Relaxed surfaces of Sr2VSbO6 (Pna21)

Miller indices refer to the conventional cell with roughly a = 12.7 Å, b = 9.4 Å, c = 5.6 Å. A slab's termination, or an adsorbate's site, needn't be the most stable one. Unless it was free, the lattice is the bulk crystal's, which may come from another functional.

A (310) slab (72 O, 12 Sb, 24 Sr and 12 V atoms), relaxed in r2SCAN with the first 40 atoms held:
120
Lattice="5.529 0 0 0 31.3578 0 0 0 26.6164" pbc="T T F"
O 3.508 6.95 11.621
Sr 2.77 27.602 11.767
O 1.083 13.207 11.899
Sr 2.713 11.259 12.073
O 3.613 22.709 12.142
O 1.083 29.778 12.302
Sb 2.75 2.97 12.441
Sb 2.75 18.777 12.499
Sr 5.478 5.733 12.737
O 1.381 17.202 12.68
O 4.145 17.231 12.723
O 4.146 1.435 12.874
O 1.381 1.487 12.867
O 3.508 25.443 12.891
V 3.017 7.72 13.069
O 3.613 9.319 13.176
O 4.087 12.938 13.179
Sr 2.77 15.048 13.178
O 1.322 7.672 13.266
V 0.252 12.821 13.345
V 3.017 23.847 13.271
Sr 0.005 21.621 13.439
O 1.322 23.731 13.438
O 0.848 27.349 13.441
O 4.087 28.997 13.35
V 0.252 28.949 13.548
O 4.145 3.824 13.749
O 1.381 3.876 13.742
O 0.744 11.226 13.725
O 1.381 19.438 13.893
O 4.146 19.467 13.937
Sr 2.713 30.936 13.879
Sb 5.515 17.892 14.117
Sb 5.515 2.341 14.175
O 3.847 6.891 14.314
O 0.848 13.959 14.474
Sr 5.478 25.41 14.543
O 3.847 23.461 14.717
Sr 0.005 9.067 14.85
O 0.744 29.719 14.996
O 3.574 29.726 7.764
O 1.4 4.613 8.01
Sr 2.818 18.712 8.221
Sr 2.822 2.644 8.269
O 3.615 13.849 8.26
O 1.473 20.783 8.381
Sb 2.817 10.051 8.575
Sb 2.862 25.628 8.618
O 4.25 8.564 8.81
Sr 5.424 28.468 8.819
O 4.233 4.412 8.911
O 3.642 16.622 8.887
O 1.553 8.508 8.97
O 4.357 24.245 9.041
O 4.297 20.293 9.131
V 3.029 30.455 9.169
O 3.608 0.722 9.324
V 0.371 4.232 9.301
Sr 2.838 6.489 9.312
V 3.033 15.028 9.276
O 1.314 30.374 9.298
O 1.321 14.995 9.418
O 1.655 24.22 9.368
V 0.426 20.225 9.589
O 0.772 2.594 9.669
Sr 5.478 12.921 9.659
O 0.932 18.577 9.721
O 1.334 26.701 9.712
O 1.327 10.861 9.858
Sr 2.972 22.27 9.855
O 4.11 26.632 9.874
O 4.092 10.809 10.029
Sb 0.044 9.235 10.173
Sb 0.087 25.14 10.348
O 3.877 29.631 10.415
O 0.849 5.291 10.544
Sr 5.483 16.576 10.647
O 3.814 14.702 10.786
Sr 0.032 0.38 10.914
O 0.764 21.107 10.998
O 3.529 15.562 15.619
Sr 2.796 4.931 15.702
O 1.049 21.967 15.83
Sr 2.719 20.092 15.97
O 3.614 0.02 16.072
O 1.112 7.037 16.202
Sb 2.851 11.529 16.268
Sb 2.809 27.433 16.444
O 1.328 25.859 16.588
O 1.345 10.037 16.742
Sr 0.207 14.399 16.762
O 4.091 25.808 16.758
O 3.537 2.717 16.947
O 4.099 9.968 16.904
O 3.697 18.092 16.896
V 3.191 16.444 17.027
Sr 2.714 23.747 16.957
O 4.42 12.449 17.249
O 4.085 21.673 17.198
V 3.136 1.079 17.316
O 0.843 4.589 17.292
O 4.078 6.295 17.319
V 0.269 21.641 17.341
Sr 0.073 30.18 17.305
V 0.264 6.214 17.448
O 1.532 16.375 17.486
O 1.593 12.423 17.575
O 4.317 28.161 17.646
O 1.468 0.899 17.705
O 0.878 20.047 17.73
Sr 2.66 8.2 17.797
O 1.485 28.105 17.807
Sb 0.098 11.04 17.998
Sb 0.053 26.618 18.042
O 4.237 15.886 18.236
Sr 0.058 2.667 18.347
Sr 0.054 17.957 18.396
O 0.851 22.819 18.356
O 4.165 0.698 18.606
O 0.809 6.943 18.852

A (100) slab (24 O, 4 Sb, 8 Sr and 4 V atoms), relaxed in r2SCAN:
40
Lattice="5.529 0 0 0 9.5264 0 0 0 28.4637" pbc="T T F"
O 3.607 1.29 7.704
O 3.503 8.077 8.475
V 3.018 0.136 8.778
O 1.308 0.287 9.043
Sr 5.406 2.164 9.049
Sr 5.488 7.998 9.941
Sb 2.767 4.908 10.016
O 3.937 0.53 10.224
O 1.397 3.509 10.746
O 4.169 3.552 10.773
O 1.346 6.047 10.991
O 4.113 6.059 11.12
Sb 5.527 4.673 11.829
O 1.103 9.028 11.923
Sr 2.764 1.7 12.144
Sr 2.698 7.344 12.803
O 4.096 9.327 13.159
V 0.26 9.302 13.389
O 0.867 1.291 13.887
O 3.52 3.268 14.042
O 0.756 8.031 14.421
O 3.632 6.055 14.577
V 3.025 4.539 15.074
O 1.331 4.564 15.305
Sr 5.462 2.581 15.66
Sr 0 6.464 16.319
O 3.868 4.265 16.541
Sb 2.763 9.436 16.634
O 1.348 1.295 17.344
O 4.11 1.284 17.472
O 1.404 8.315 17.691
O 4.162 8.272 17.717
O 1.173 5.293 18.24
Sb 0.003 0.144 18.447
Sr 2.723 3.235 18.523
O 4.073 5.05 19.421
Sr 2.642 6.927 19.414
V 0.253 4.899 19.686
O 0.738 3.314 19.988
O 0.842 6.053 20.76

A (210) slab (48 O, 8 Sb, 16 Sr and 8 V atoms), relaxed in r2SCAN with the first 34 atoms held:
80
Lattice="5.529 0 0 0 23.0119 0 0 0 27.5287" pbc="T T F"
O 1.381 12.635 11.729
O 4.145 12.582 11.727
V 3.017 16.537 11.72
Sb 5.515 11.048 11.894
O 1.322 16.456 11.907
O 0.744 6.987 12.025
O 3.613 18.095 12.098
O 4.087 21.66 12.717
O 3.847 15.508 12.806
V 0.252 21.517 12.861
O 1.381 2.935 12.952
O 4.145 2.956 13
Sb 2.75 4.517 13.042
O 0.744 19.88 12.964
Sr 2.77 0.727 13.076
O 3.613 8.453 13.361
Sr 0.005 17.561 13.704
Sr 2.77 13.339 13.825
O 0.848 22.446 14.168
Sb 5.515 3.37 14.486
O 1.381 4.932 14.529
Sr 0.005 7.16 14.453
O 4.146 4.953 14.577
O 3.508 11.019 14.564
V 3.017 9.382 14.667
O 1.083 15.392 14.722
O 1.322 9.239 14.811
O 0.848 12.804 15.431
O 3.508 0.901 15.504
O 4.087 14.443 15.622
Sb 2.75 19.851 15.635
V 0.252 14.362 15.809
O 1.381 18.317 15.802
O 4.146 18.265 15.8
Sb 2.955 21.31 7.39
O 1.113 21.408 7.656
O 3.456 0.37 7.945
Sr 2.733 5.268 8.773
O 3.6 3.063 8.976
V 2.948 1.476 9.171
O 3.517 20.824 9.175
O 1.267 1.49 9.347
O 1.342 7.217 9.358
Sr 5.436 22.341 9.369
O 4.198 6.541 10.092
O 0.9 4.802 10.249
O 3.539 15.966 10.228
Sb 2.764 11.898 10.325
V 0.346 6.425 10.47
O 4.16 10.393 10.509
O 3.706 0.953 10.615
O 1.451 10.383 10.604
Sr 5.41 2.754 10.859
Sr 2.822 8.431 11.049
Sr 5.439 14.651 11.1
Sr 2.736 20.137 11.322
O 1.112 22.155 11.509
O 3.876 8.744 16.019
Sr 5.501 10.762 16.207
Sr 2.675 16.248 16.429
Sr 0.057 22.468 16.48
Sr 2.645 5.133 16.67
O 0.942 6.934 16.914
O 4.215 20.516 16.924
O 1.396 20.507 17.02
V 3.111 1.463 17.058
Sb 5.528 19.001 17.203
O 3.665 3.086 17.28
O 0.774 14.933 17.3
O 1.433 1.346 17.437
O 4.107 0.671 18.171
O 4.032 6.398 18.182
Sr 2.672 8.559 18.16
V 0.184 6.411 18.358
O 0.753 10.075 18.353
O 0.835 4.825 18.553
Sr 5.498 2.619 18.755
O 0.692 7.517 19.584
O 3.877 9.491 19.872
Sb 0.191 9.589 20.139
